Relaxed crystal structures

Cd2Sn2Sb3As (C2), relaxed in r2SCAN+rVV10:
{"group": "C2", "cell": {"a": 14.137, "b": 6.447, "c": 6.411, "beta": 116.45}, "sites": [["Cd", "4c", 0.1186, 0, 0.8557], ["Sn", "4c", 0.1219, 0.5242, 0.3823], ["Sb", "2a", 0, 0.2658, 0], ["Sb", "4c", 0.2497, 0.2648, 0.7544], ["As", "2b", 0, 0.7587, 0.5]]}

Pd3Sn2Sb (Pnma), relaxed in r2SCAN+rVV10:
{"group": "Pnma", "cell": {"a": 5.684, "b": 12.157, "c": 6.917}, "sites": [["Pd", "4c", 0.0041, 0.25, 0.2318], ["Pd", "8d", 0.0042, 0.586, 0.2327], ["Sb", "4c", 0.2272, 0.25, 0.5795], ["Sn", "8d", 0.2298, 0.5805, 0.5884]]}
